Relaxed structures from a DFT study of V on Si's site at the Si core of the basal 90° Shockley partial in SiC (P63mc)

They can include metastable forms and reference structures, such as a clean host or a free molecule. Learned potentials proposed many of the starting structures, and made any amorphous part.

The defect in the dipole's cell (C448Si447V, net moment 1 μB), relaxed in r2SCAN:
896
Lattice="19.5527 -20.1928 -1.5565 17.7566 20.1928 1.5522 0 0 12.3107" pbc="T T T"
Si 8.974 -2.387 -0.185
C 8.89 -5.505 -0.063
C 17.58 -17.965 -0.013
Si 19.371 -17.341 -0.008
C 19.455 -15.448 -0.01
Si 15.938 -14.796 -0.011
Si 21.243 -14.822 -0.011
C 15.97 -12.905 -0.011
C 21.284 -12.919 -0.013
Si 14.205 -12.276 -0.012
Si 19.512 -12.286 -0.012
Si 24.853 -12.308 -0.02
C 14.204 -10.403 -0.013
C 19.521 -10.394 -0.012
C 24.867 -10.396 -0.014
Si 12.429 -9.792 -0.014
Si 17.743 -9.764 -0.011
Si 23.086 -9.752 -0.012
Si 28.436 -9.763 -0.015
C 12.411 -7.918 -0.019
C 17.721 -7.872 -0.011
C 23.08 -7.839 -0.01
C 28.447 -7.836 -0.008
Si 8.883 -7.354 -0.035
Si 14.171 -7.283 -0.013
Si 19.49 -7.238 -0.01
Si 24.864 -7.191 -0.009
Si 30.239 -7.209 -0.016
C 14.129 -5.406 -0.01
C 19.435 -5.348 -0.009
C 24.843 -5.266 -0.004
C 30.269 -5.292 -0.019
Si 10.644 -4.888 -0.02
Si 5.41 -4.813 -0.021
Si 15.873 -4.748 -0.008
Si 21.2 -4.702 -0.01
Si 32.089 -4.691 -0.01
Si 26.664 -4.635 0.035
C 10.652 -3.057 -0.01
C 5.492 -2.926 -0.019
C 15.771 -2.857 -0.001
C 21.08 -2.806 -0.013
C 32.176 -2.786 -0.015
Si 13.986 -2.254 0.002
Si 3.792 -2.238 0.011
Si 19.259 -2.194 -0.007
V 24.718 -2.132 -0.006
Si 30.391 -2.113 -0.025
C 13.781 -0.366 0.026
C 19.047 -0.309 -0.004
C 36.014 -0.303 -0.005
C 26.711 -2.748 0.112
C 4.056 -0.345 0.072
Si 5.933 0.244 0.123
Si 11.988 0.228 0.07
Si 27.16 0.522 0.376
Si 9.404 0.204 1.201
C 8.072 -3.029 1.362
Si 25.061 0.522 1.395
C 8.966 2.095 1.413
C 20.232 -17.979 1.534
C 22.12 -15.464 1.529
C 16.806 -15.432 1.527
Si 18.584 -14.807 1.527
Si 23.92 -14.85 1.522
C 13.325 -12.884 1.528
C 18.623 -12.911 1.527
C 23.954 -12.937 1.521
Si 16.856 -12.281 1.527
Si 22.179 -12.293 1.525
C 11.549 -10.412 1.526
C 16.86 -10.397 1.526
C 22.192 -10.391 1.526
C 27.541 -10.409 1.523
Si 9.772 -9.809 1.523
Si 15.084 -9.777 1.526
Si 20.409 -9.76 1.528
Si 25.762 -9.753 1.525
C 9.765 -7.944 1.511
C 15.063 -7.894 1.525
C 20.392 -7.86 1.528
C 25.766 -7.829 1.529
Si 11.529 -7.326 1.525
Si 16.824 -7.256 1.528
Si 22.168 -7.224 1.528
Si 27.558 -7.196 1.54
C 6.258 -5.457 1.516
C 11.509 -5.465 1.528
C 16.771 -5.37 1.531
C 22.118 -5.33 1.528
Si 8.03 -4.878 1.457
Si 13.241 -4.788 1.529
Si 18.525 -4.724 1.531
Si 23.89 -4.673 1.537
Si 29.4 -4.662 1.54
C 2.892 -2.871 1.542
C 13.166 -2.897 1.54
C 18.408 -2.831 1.533
Si 6.374 -2.358 1.526
Si 11.395 -2.311 1.525
Si 16.606 -2.215 1.54
Si 21.93 -2.163 1.529
Si 33.126 -2.175 1.53
C 21.675 -0.284 1.532
C 33.365 -0.281 1.503
Si 19.88 0.333 1.542
Si 35.165 0.336 1.526
Si 29.929 0.391 1.526
C 14.378 2.178 1.549
C 19.715 2.225 1.542
C 24.905 2.381 1.547
Si 5.182 2.798 1.544
Si 10.75 2.757 1.515
Si 16.149 2.823 1.545
Si 21.457 2.874 1.54
Si 31.858 2.892 1.545
C 5.248 4.699 1.535
C 10.686 4.66 1.53
C 16.065 4.713 1.542
C 21.39 4.756 1.546
C 31.92 4.778 1.544
Si 7.056 5.309 1.508
Si 12.468 5.316 1.539
Si 17.835 5.357 1.542
Si 23.143 5.404 1.55
Si 28.423 5.454 1.548
C 7.077 7.23 1.527
C 12.444 7.226 1.54
C 17.797 7.252 1.543
C 23.117 7.283 1.546
C 28.424 7.319 1.542
Si 10.655 7.853 1.538
Si 16.012 7.871 1.543
Si 21.34 7.888 1.544
Si 26.65 7.913 1.548
C 10.66 9.771 1.542
C 16.008 9.765 1.544
C 21.329 9.766 1.542
C 26.643 9.774 1.538
Si 14.23 10.402 1.544
Si 19.558 10.397 1.543
Si 24.867 10.382 1.54
C 24.866 12.25 1.535
C 14.254 12.308 1.548
C 19.573 12.287 1.545
Si 16.043 12.93 1.547
Si 21.349 12.899 1.542
C 21.391 14.781 1.543
Si 17.896 15.45 1.55
C 27.574 -5.286 1.559
C 23.751 -2.791 1.583
C 29.494 -2.766 1.55
Si 27.71 -2.11 1.616
C 11.153 -0.422 1.591
C 1.347 -0.316 1.552
C 16.386 -0.33 1.557
Si 3.153 0.303 1.568
Si 14.566 0.285 1.582
C 3.354 2.195 1.551
C 30.083 2.285 1.559
Si 26.659 2.984 1.601
C 26.662 4.841 1.573
C 16.1 14.824 1.55
C 18.01 17.346 1.556
Si 16.262 17.995 1.553
C 28.159 -0.246 1.738
C 6.745 -0.522 1.758
C 8.277 -0.527 2.471
Si 8.808 -2.358 2.905
Si 8.883 -7.341 3.045
C 8.879 -5.481 3.019
Si 10.618 -4.833 3.049
C 24.402 -0.232 3.002
C 30.824 -0.25 3.018
Si 22.545 0.364 3.048
Si 7.941 2.719 2.971
C 7.953 4.642 3.026
C 17.576 -17.964 3.067
Si 19.367 -17.34 3.07
C 19.452 -15.447 3.067
Si 15.949 -14.782 3.067
Si 21.241 -14.821 3.066
C 15.977 -12.897 3.067
C 21.282 -12.918 3.064
Si 14.208 -12.278 3.068
Si 19.511 -12.286 3.066
Si 24.855 -12.31 3.058
C 14.206 -10.405 3.066
C 19.52 -10.394 3.067
C 24.868 -10.397 3.064
Si 12.431 -9.796 3.064
Si 17.742 -9.766 3.067
Si 23.085 -9.754 3.066
Si 28.435 -9.763 3.067
C 12.418 -7.928 3.059
C 17.72 -7.873 3.067
C 23.078 -7.842 3.067
C 28.448 -7.837 3.078
Si 14.173 -7.284 3.063
Si 19.489 -7.239 3.068
Si 24.862 -7.198 3.068
Si 30.24 -7.21 3.079
C 14.132 -5.407 3.063
C 19.435 -5.35 3.069
C 24.836 -5.288 3.069
C 30.273 -5.294 3.09
Si 5.411 -4.818 3.065
Si 15.873 -4.746 3.07
Si 21.2 -4.703 3.067
Si 32.097 -4.699 3.078
Si 26.63 -4.624 3.076
C 5.498 -2.94 3.073
C 10.574 -2.938 3.055
C 15.767 -2.853 3.076
C 21.073 -2.811 3.069
C 32.199 -2.804 3.085
C 26.586 -2.691 3.081
Si 3.787 -2.247 3.081
Si 13.977 -2.248 3.084
Si 19.257 -2.196 3.073
Si 24.691 -2.111 3.053
Si 30.433 -2.115 3.079
C 13.695 -0.366 3.139
C 3.974 -0.349 3.11
C 19.036 -0.313 3.073
C 36.004 -0.301 3.077
Si 5.766 0.241 3.146
Si 0.506 0.322 3.094
Si 17.239 0.313 3.086
Si 32.567 0.36 3.054
C 6.068 2.132 3.067
C 11.659 2.12 3.086
C 17.064 2.206 3.081
C 22.348 2.25 3.079
C 32.711 2.255 3.078
C 27.525 2.372 3.148
Si 2.488 2.832 3.093
Si 13.45 2.783 3.089
Si 18.818 2.846 3.079
Si 24.066 2.928 3.099
Si 34.486 2.871 3.077
Si 29.275 2.996 3.093
C 13.375 4.681 3.08
C 18.737 4.733 3.08
C 24.028 4.8 3.098
C 29.298 4.848 3.083
Si 9.758 5.279 3.065
Si 15.155 5.336 3.082
Si 20.496 5.378 3.083
Si 25.78 5.442 3.106
Si 31.069 5.434 3.082
C 9.758 7.208 3.075
C 15.121 7.239 3.082
C 20.461 7.265 3.082
C 25.768 7.309 3.09
Si 7.978 7.863 3.07
Si 13.333 7.86 3.082
Si 18.682 7.88 3.081
Si 23.993 7.903 3.085
Si 29.309 7.916 3.082
C 13.333 9.766 3.083
C 18.672 9.766 3.082
C 23.983 9.769 3.079
Si 11.555 10.417 3.082
Si 16.899 10.4 3.083
Si 22.211 10.391 3.081
C 11.572 12.341 3.087
C 16.921 12.298 3.085
C 22.218 12.27 3.08
Si 13.37 12.95 3.086
Si 18.702 12.918 3.084
Si 23.991 12.868 3.073
C 18.757 14.808 3.087
C 13.418 14.85 3.088
Si 20.542 15.428 3.085
Si 15.228 15.467 3.089
C 15.336 17.365 3.09
Si 18.915 17.98 3.095
Si 11.818 0.219 3.186
Si 27.877 0.56 3.444
Si 8.339 0.214 4.293
C 8.058 -3.008 4.495
Si 29.972 0.537 4.475
C 8.794 2.082 4.503
C 20.231 -17.977 4.608
Si 22.038 -17.358 4.611
C 22.119 -15.463 4.604
C 16.804 -15.434 4.607
Si 18.583 -14.809 4.607
Si 23.919 -14.848 4.597
C 13.322 -12.891 4.607
C 18.623 -12.912 4.606
C 23.953 -12.936 4.597
Si 16.856 -12.281 4.607
Si 22.178 -12.293 4.602
C 11.549 -10.412 4.603
C 16.86 -10.397 4.606
C 22.192 -10.392 4.604
C 27.539 -10.411 4.601
Si 9.773 -9.81 4.598
Si 15.084 -9.775 4.605
Si 20.41 -9.759 4.605
Si 25.762 -9.753 4.603
C 9.766 -7.947 4.584
C 15.062 -7.891 4.604
C 20.394 -7.857 4.606
C 25.763 -7.829 4.608
Si 11.528 -7.324 4.589
Si 16.823 -7.256 4.606
Si 22.171 -7.219 4.606
Si 27.548 -7.18 4.614
C 6.258 -5.463 4.597
C 11.507 -5.46 4.581
C 16.771 -5.371 4.608
C 22.127 -5.321 4.606
C 27.54 -5.246 4.628
Si 8.021 -4.869 4.556
Si 13.247 -4.799 4.603
Si 18.525 -4.725 4.608
Si 23.907 -4.665 4.606
Si 29.346 -4.607 4.612
C 2.894 -2.865 4.622
C 13.18 -2.919 4.612
C 18.406 -2.832 4.611
C 23.812 -2.763 4.602
C 29.347 -2.633 4.609
Si 11.413 -2.365 4.625
Si 6.378 -2.299 4.609
Si 16.607 -2.216 4.616
Si 21.949 -2.17 4.599
Si 33.138 -2.175 4.613
C 1.362 -0.316 4.642
C 16.399 -0.331 4.623
C 21.688 -0.29 4.578
C 33.365 -0.282 4.609
Si 14.591 0.287 4.64
Si 19.886 0.33 4.6
Si 35.162 0.338 4.619
Si 25.116 0.391 4.598
C 3.368 2.19 4.635
C 14.394 2.181 4.622
C 19.715 2.222 4.615
C 24.955 2.288 4.631
C 30.14 2.388 4.622
Si 10.681 2.685 4.598
Si 5.202 2.783 4.628
Si 16.157 2.826 4.62
Si 21.457 2.868 4.616
Si 31.891 2.935 4.619
C 10.653 4.62 4.61
C 5.255 4.688 4.615
C 16.069 4.715 4.619
C 21.39 4.753 4.62
C 26.661 4.832 4.649
C 31.94 4.807 4.619
Si 7.063 5.295 4.588
Si 12.451 5.296 4.616
Si 17.837 5.358 4.619
Si 23.138 5.417 4.625
Si 28.425 5.445 4.631
C 7.08 7.223 4.604
C 12.435 7.215 4.618
C 17.798 7.253 4.62
C 23.113 7.291 4.623
C 28.425 7.314 4.623
Si 10.653 7.854 4.615
Si 16.013 7.871 4.62
Si 21.338 7.892 4.621
Si 26.65 7.912 4.626
C 10.66 9.771 4.62
C 16.008 9.766 4.621
C 21.327 9.768 4.62
C 26.643 9.773 4.616
Si 14.231 10.404 4.621
Si 19.557 10.397 4.621
Si 24.869 10.384 4.617
C 14.254 12.311 4.624
C 19.573 12.287 4.623
C 24.867 12.254 4.612
Si 16.043 12.93 4.624
Si 21.348 12.898 4.62
C 16.1 14.825 4.627
C 21.391 14.779 4.622
Si 17.896 15.451 4.627
C 18.009 17.35 4.633
Si 16.259 17.995 4.632
Si 27.387 -2.066 4.677
C 6.594 -0.403 4.688
Si 3.181 0.299 4.667
Si 26.667 2.971 4.675
C 11.022 -0.535 4.835
C 26.892 -0.234 4.799
C 9.481 -0.555 5.513
Si 8.974 -2.387 5.97
C 17.58 -17.965 6.143
Si 19.371 -17.341 6.147
C 19.455 -15.448 6.145
Si 15.938 -14.795 6.145
Si 21.243 -14.822 6.144
C 15.97 -12.905 6.144
C 21.284 -12.919 6.142
Si 14.205 -12.276 6.144
Si 19.512 -12.286 6.144
Si 24.853 -12.308 6.136
C 14.204 -10.403 6.143
C 19.521 -10.394 6.144
C 24.866 -10.396 6.141
Si 12.429 -9.792 6.141
Si 17.743 -9.764 6.144
Si 23.085 -9.753 6.143
Si 28.434 -9.762 6.14
C 12.411 -7.918 6.136
C 17.721 -7.872 6.144
C 23.077 -7.841 6.145
C 28.445 -7.833 6.148
Si 8.883 -7.354 6.12
Si 14.171 -7.283 6.143
Si 19.49 -7.239 6.145
Si 24.86 -7.196 6.147
Si 30.239 -7.208 6.14
C 8.89 -5.505 6.092
C 14.129 -5.406 6.146
C 19.436 -5.349 6.146
C 30.267 -5.291 6.137
Si 10.644 -4.888 6.136
Si 5.41 -4.813 6.134
Si 15.873 -4.748 6.148
Si 21.201 -4.703 6.145
Si 32.088 -4.691 6.146
C 10.652 -3.057 6.146
C 5.492 -2.926 6.137
C 21.083 -2.808 6.14
C 32.171 -2.785 6.141
Si 19.262 -2.196 6.147
Si 30.382 -2.11 6.13
C 24.23 -0.257 6.1
C 30.644 -0.218 6.082
Si 22.485 0.354 6.126
Si 32.499 0.37 6.127
C 11.686 2.121 6.141
C 22.342 2.249 6.15
Si 7.952 2.723 6.09
C 7.957 4.645 6.125
Si 9.758 5.283 6.144
Si 7.978 7.862 6.147
C 24.832 -5.285 6.152
Si 26.623 -4.619 6.188
C 15.769 -2.857 6.154
C 26.569 -2.684 6.25
Si 13.985 -2.254 6.157
Si 3.792 -2.238 6.166
Si 24.645 -2.111 6.162
C 13.78 -0.367 6.181
C 4.056 -0.345 6.227
C 19.05 -0.311 6.151
C 36.014 -0.303 6.151
Si 11.987 0.228 6.225
Si 0.502 0.323 6.168
Si 17.235 0.312 6.164
C 6.098 2.141 6.184
C 17.063 2.205 6.161
C 32.699 2.256 6.156
C 27.513 2.352 6.227
Si 13.461 2.795 6.152
Si 18.82 2.843 6.157
Si 24.062 2.937 6.152
Si 29.267 2.945 6.176
Si 34.481 2.868 6.159
C 13.38 4.688 6.155
C 18.737 4.731 6.158
C 24.025 4.804 6.157
C 29.292 4.818 6.169
Si 15.157 5.339 6.156
Si 20.497 5.374 6.159
Si 25.781 5.441 6.181
Si 31.062 5.424 6.16
C 9.759 7.21 6.152
C 15.123 7.24 6.158
C 20.462 7.263 6.16
C 25.768 7.308 6.167
Si 13.334 7.859 6.156
Si 18.682 7.879 6.16
Si 23.993 7.903 6.162
Si 29.31 7.918 6.16
C 13.335 9.764 6.159
C 18.672 9.766 6.16
C 23.983 9.769 6.157
Si 11.557 10.413 6.16
Si 16.899 10.399 6.161
Si 22.211 10.39 6.158
C 11.579 12.329 6.165
C 16.921 12.298 6.163
C 22.218 12.27 6.158
Si 13.373 12.947 6.166
Si 18.702 12.919 6.162
Si 23.992 12.865 6.153
C 13.425 14.846 6.17
C 18.757 14.809 6.165
Si 20.542 15.43 6.164
Si 15.231 15.466 6.168
C 15.343 17.364 6.172
Si 18.917 17.981 6.176
Si 5.933 0.244 6.278
Si 27.168 0.535 6.527
Si 9.404 0.204 7.356
C 8.072 -3.029 7.518
Si 8.03 -4.878 7.612
Si 25.074 0.54 7.554
C 8.966 2.095 7.568
C 20.232 -17.979 7.689
C 22.12 -15.464 7.685
C 16.806 -15.432 7.683
Si 18.584 -14.807 7.683
Si 23.92 -14.85 7.677
C 13.325 -12.885 7.684
C 18.623 -12.911 7.682
C 23.954 -12.937 7.677
Si 16.856 -12.281 7.682
Si 22.179 -12.293 7.681
C 11.549 -10.412 7.681
C 16.86 -10.398 7.682
C 22.192 -10.392 7.682
C 27.54 -10.409 7.678
Si 9.772 -9.809 7.679
Si 15.084 -9.777 7.682
Si 20.409 -9.759 7.683
Si 25.761 -9.753 7.681
C 9.765 -7.944 7.666
C 15.063 -7.894 7.68
C 20.392 -7.859 7.684
C 25.764 -7.83 7.685
Si 11.529 -7.326 7.681
Si 16.824 -7.256 7.683
Si 22.168 -7.221 7.684
Si 27.553 -7.189 7.69
C 6.258 -5.457 7.671
C 11.508 -5.465 7.684
C 16.771 -5.371 7.686
C 22.12 -5.326 7.686
C 27.562 -5.27 7.703
Si 13.241 -4.788 7.684
Si 18.525 -4.724 7.685
Si 23.894 -4.671 7.686
Si 29.391 -4.658 7.69
C 2.892 -2.871 7.697
C 13.165 -2.897 7.696
C 18.405 -2.832 7.685
C 23.775 -2.777 7.675
C 29.462 -2.761 7.691
Si 6.374 -2.358 7.681
Si 11.394 -2.311 7.68
Si 16.605 -2.216 7.694
Si 21.934 -2.171 7.684
Si 33.125 -2.174 7.683
C 11.153 -0.422 7.747
C 1.347 -0.316 7.707
C 16.385 -0.33 7.711
C 21.687 -0.289 7.682
C 33.363 -0.281 7.658
Si 3.154 0.303 7.723
Si 14.565 0.285 7.737
Si 19.887 0.331 7.693
Si 35.164 0.336 7.681
Si 29.926 0.393 7.681
C 3.354 2.195 7.707
C 14.378 2.178 7.704
C 19.72 2.223 7.695
C 30.082 2.286 7.714
C 24.907 2.39 7.704
Si 5.182 2.797 7.7
Si 10.75 2.757 7.67
Si 16.149 2.823 7.699
Si 21.464 2.868 7.693
Si 31.857 2.893 7.7
C 5.248 4.698 7.691
C 10.686 4.66 7.686
C 16.064 4.713 7.696
C 21.392 4.752 7.699
C 26.663 4.844 7.729
C 31.92 4.779 7.699
Si 7.056 5.308 7.664
Si 12.468 5.316 7.694
Si 17.835 5.357 7.696
Si 23.144 5.405 7.705
Si 28.424 5.455 7.704
C 7.077 7.23 7.682
C 12.443 7.226 7.696
C 17.797 7.252 7.697
C 23.117 7.284 7.702
C 28.425 7.32 7.698
Si 10.654 7.854 7.693
Si 16.012 7.87 7.698
Si 21.34 7.889 7.699
Si 26.65 7.914 7.703
C 10.659 9.771 7.698
C 16.008 9.765 7.699
C 21.329 9.766 7.697
C 26.643 9.775 7.693
Si 14.231 10.401 7.7
Si 19.558 10.397 7.699
Si 24.867 10.382 7.695
C 24.866 12.25 7.69
C 14.255 12.308 7.703
C 19.573 12.287 7.7
Si 16.044 12.929 7.703
Si 21.349 12.899 7.697
C 16.101 14.823 7.706
C 21.391 14.781 7.699
Si 17.896 15.45 7.706
C 18.01 17.346 7.712
Si 16.263 17.995 7.709
Si 27.668 -2.097 7.766
Si 26.66 2.988 7.758
C 6.745 -0.522 7.914
C 28.155 -0.242 7.895
C 8.277 -0.527 8.627
Si 8.808 -2.358 9.061
C 24.404 -0.23 9.147
Si 7.941 2.719 9.127
C 17.575 -17.964 9.222
Si 19.367 -17.34 9.225
C 19.452 -15.447 9.223
Si 15.948 -14.783 9.223
Si 21.241 -14.821 9.222
C 15.976 -12.898 9.223
C 21.282 -12.918 9.22
Si 14.207 -12.279 9.224
Si 19.511 -12.286 9.222
Si 24.855 -12.31 9.213
C 14.206 -10.406 9.222
C 19.521 -10.394 9.222
C 24.868 -10.397 9.219
Si 12.431 -9.797 9.219
Si 17.742 -9.766 9.222
Si 23.085 -9.753 9.221
Si 28.435 -9.763 9.219
C 12.418 -7.928 9.214
C 17.72 -7.873 9.223
C 23.078 -7.841 9.223
C 28.447 -7.836 9.227
Si 8.883 -7.341 9.2
Si 14.173 -7.284 9.218
Si 19.489 -7.239 9.223
Si 24.86 -7.196 9.224
Si 30.24 -7.209 9.231
C 8.879 -5.481 9.175
C 14.132 -5.407 9.219
C 19.434 -5.35 9.225
C 24.834 -5.283 9.225
C 30.271 -5.293 9.239
Si 5.411 -4.818 9.22
Si 10.618 -4.833 9.204
Si 15.873 -4.746 9.225
Si 21.198 -4.702 9.224
Si 32.095 -4.699 9.23
Si 26.628 -4.625 9.233
C 5.498 -2.94 9.228
C 10.575 -2.938 9.211
C 15.767 -2.853 9.231
C 21.065 -2.81 9.217
C 32.194 -2.804 9.233
C 26.58 -2.693 9.239
Si 3.787 -2.248 9.236
Si 13.977 -2.248 9.239
Si 19.253 -2.196 9.224
Si 24.684 -2.11 9.178
Si 30.426 -2.115 9.224
C 19.035 -0.312 9.223
C 36.004 -0.302 9.232
C 30.819 -0.249 9.173
Si 0.506 0.322 9.249
Si 17.239 0.313 9.238
Si 22.544 0.365 9.201
Si 32.564 0.36 9.209
C 6.068 2.132 9.223
C 11.659 2.12 9.241
C 17.064 2.206 9.235
C 22.348 2.251 9.235
C 32.71 2.254 9.233
Si 2.488 2.832 9.248
Si 13.45 2.783 9.244
Si 18.818 2.846 9.231
Si 34.485 2.871 9.233
Si 29.274 2.993 9.249
C 7.953 4.642 9.181
C 13.375 4.681 9.235
C 18.737 4.733 9.234
C 29.297 4.846 9.239
Si 9.758 5.279 9.22
Si 15.155 5.336 9.237
Si 20.496 5.378 9.235
Si 31.068 5.433 9.238
C 9.758 7.208 9.23
C 15.121 7.239 9.237
C 20.461 7.265 9.236
C 25.768 7.309 9.246
Si 7.978 7.863 9.225
Si 13.333 7.86 9.237
Si 18.682 7.88 9.236
Si 23.993 7.903 9.241
Si 29.309 7.916 9.238
C 13.333 9.766 9.239
C 18.672 9.766 9.237
C 23.983 9.77 9.235
Si 11.555 10.418 9.237
Si 16.899 10.4 9.238
Si 22.211 10.391 9.236
C 11.573 12.341 9.241
C 16.921 12.297 9.241
C 22.218 12.271 9.235
Si 13.371 12.95 9.24
Si 18.702 12.918 9.24
Si 23.991 12.868 9.229
C 13.418 14.85 9.241
C 18.757 14.808 9.243
Si 20.542 15.428 9.24
Si 15.228 15.467 9.243
C 15.335 17.365 9.245
C 13.695 -0.366 9.294
C 3.974 -0.349 9.266
Si 5.766 0.241 9.302
Si 11.818 0.219 9.342
C 27.522 2.368 9.306
Si 24.066 2.932 9.253
C 24.027 4.802 9.255
Si 25.78 5.443 9.262
Si 18.915 17.98 9.251
Si 27.865 0.552 9.605
Si 8.339 0.213 10.448
Si 29.967 0.532 10.634
C 9.766 -7.947 10.739
Si 11.528 -7.324 10.744
C 11.507 -5.46 10.737
Si 8.021 -4.869 10.711
C 8.058 -3.008 10.651
C 23.765 -2.757 10.686
C 21.673 -0.285 10.728
C 8.794 2.082 10.658
Si 7.063 5.295 10.743
C 20.231 -17.977 10.763
Si 22.038 -17.358 10.766
C 22.119 -15.463 10.759
C 16.804 -15.435 10.762
Si 18.583 -14.809 10.763
Si 23.919 -14.848 10.752
C 13.321 -12.892 10.762
C 18.623 -12.912 10.761
C 23.953 -12.936 10.752
Si 16.856 -12.281 10.762
Si 22.179 -12.293 10.758
C 11.549 -10.413 10.758
C 16.86 -10.397 10.762
C 22.192 -10.391 10.76
C 27.54 -10.41 10.755
Si 9.773 -9.81 10.754
Si 15.084 -9.775 10.76
Si 20.41 -9.758 10.761
Si 25.762 -9.752 10.758
C 15.062 -7.891 10.759
C 20.394 -7.856 10.762
C 25.764 -7.828 10.763
Si 16.823 -7.255 10.761
Si 22.172 -7.218 10.762
Si 27.552 -7.186 10.766
C 6.258 -5.463 10.752
C 16.77 -5.37 10.763
C 22.126 -5.319 10.764
C 27.549 -5.26 10.775
Si 13.247 -4.799 10.758
Si 18.524 -4.724 10.764
Si 23.902 -4.657 10.759
Si 29.351 -4.611 10.764
C 2.894 -2.865 10.777
C 13.18 -2.919 10.767
C 18.406 -2.831 10.766
C 29.363 -2.636 10.755
Si 11.414 -2.365 10.781
Si 6.378 -2.299 10.764
Si 16.607 -2.216 10.771
Si 21.93 -2.161 10.751
Si 33.136 -2.175 10.765
Si 27.41 -2.084 10.836
C 6.594 -0.403 10.843
C 1.362 -0.316 10.797
C 16.399 -0.33 10.777
C 33.364 -0.283 10.763
Si 3.181 0.299 10.823
Si 14.591 0.287 10.794
Si 19.877 0.333 10.752
Si 35.162 0.337 10.773
Si 25.103 0.385 10.752
C 3.368 2.19 10.79
C 14.394 2.181 10.777
C 19.71 2.225 10.769
C 24.952 2.288 10.784
C 30.138 2.384 10.778
Si 10.681 2.685 10.754
Si 5.202 2.783 10.783
Si 16.156 2.826 10.775
Si 21.45 2.874 10.768
Si 31.889 2.933 10.774
Si 26.665 2.968 10.832
C 10.653 4.62 10.765
C 5.255 4.688 10.771
C 16.069 4.715 10.774
C 21.387 4.757 10.773
C 26.66 4.83 10.805
C 31.939 4.806 10.775
Si 12.451 5.296 10.771
Si 17.837 5.358 10.774
Si 23.137 5.417 10.781
Si 28.424 5.444 10.787
C 7.08 7.223 10.76
C 12.435 7.215 10.773
C 17.798 7.253 10.775
C 23.113 7.291 10.779
C 28.425 7.312 10.779
Si 10.653 7.854 10.77
Si 16.013 7.871 10.775
Si 21.338 7.892 10.776
Si 26.65 7.912 10.782
C 10.66 9.771 10.774
C 16.008 9.766 10.776
C 21.327 9.768 10.775
C 26.643 9.772 10.771
Si 14.231 10.404 10.776
Si 19.557 10.397 10.776
Si 24.868 10.384 10.772
C 14.254 12.311 10.779
C 19.573 12.287 10.778
C 24.868 12.254 10.767
Si 16.043 12.93 10.779
Si 21.348 12.898 10.776
C 16.1 14.825 10.782
C 21.391 14.779 10.777
Si 17.896 15.451 10.782
C 18.009 17.35 10.788
Si 16.258 17.995 10.786
C 11.023 -0.535 10.991
C 26.877 -0.255 10.964
C 9.481 -0.555 11.668
C 24.169 -0.215 12.244
C 30.648 -0.22 12.238
Si 7.952 2.723 12.246
Si 0.501 0.323 12.323
Si 17.234 0.313 12.32
Si 22.446 0.377 12.282
Si 32.5 0.369 12.282
C 6.098 2.141 12.339
C 11.686 2.121 12.297
C 17.062 2.205 12.317
C 22.324 2.266 12.305
C 32.699 2.255 12.312
Si 13.462 2.795 12.308
Si 18.818 2.844 12.313
Si 24.055 2.931 12.307
Si 29.264 2.94 12.332
Si 34.481 2.867 12.314
C 7.957 4.646 12.281
C 13.38 4.688 12.31
C 18.737 4.732 12.314
C 24.023 4.801 12.313
C 29.29 4.814 12.324
Si 9.758 5.283 12.3
Si 15.158 5.339 12.311
Si 20.496 5.376 12.315
Si 25.779 5.439 12.336
Si 31.061 5.422 12.316
C 9.759 7.21 12.307
C 15.123 7.24 12.313
C 20.461 7.264 12.315
C 25.768 7.307 12.322
Si 7.978 7.863 12.302
Si 13.334 7.859 12.311
Si 18.681 7.88 12.315
Si 23.992 7.903 12.318
Si 29.309 7.917 12.315
C 13.335 9.764 12.314
C 18.672 9.766 12.315
C 23.983 9.769 12.312
Si 11.557 10.413 12.314
Si 16.899 10.4 12.316
Si 22.211 10.39 12.314
C 11.578 12.33 12.319
C 16.92 12.298 12.318
C 22.218 12.27 12.313
Si 13.373 12.947 12.32
Si 18.702 12.919 12.317
Si 23.992 12.865 12.308
C 13.424 14.846 12.323
C 18.756 14.809 12.32
Si 20.542 15.43 12.319
Si 15.23 15.466 12.322
C 15.342 17.364 12.325
Si 18.917 17.98 12.331
C 27.51 2.342 12.383
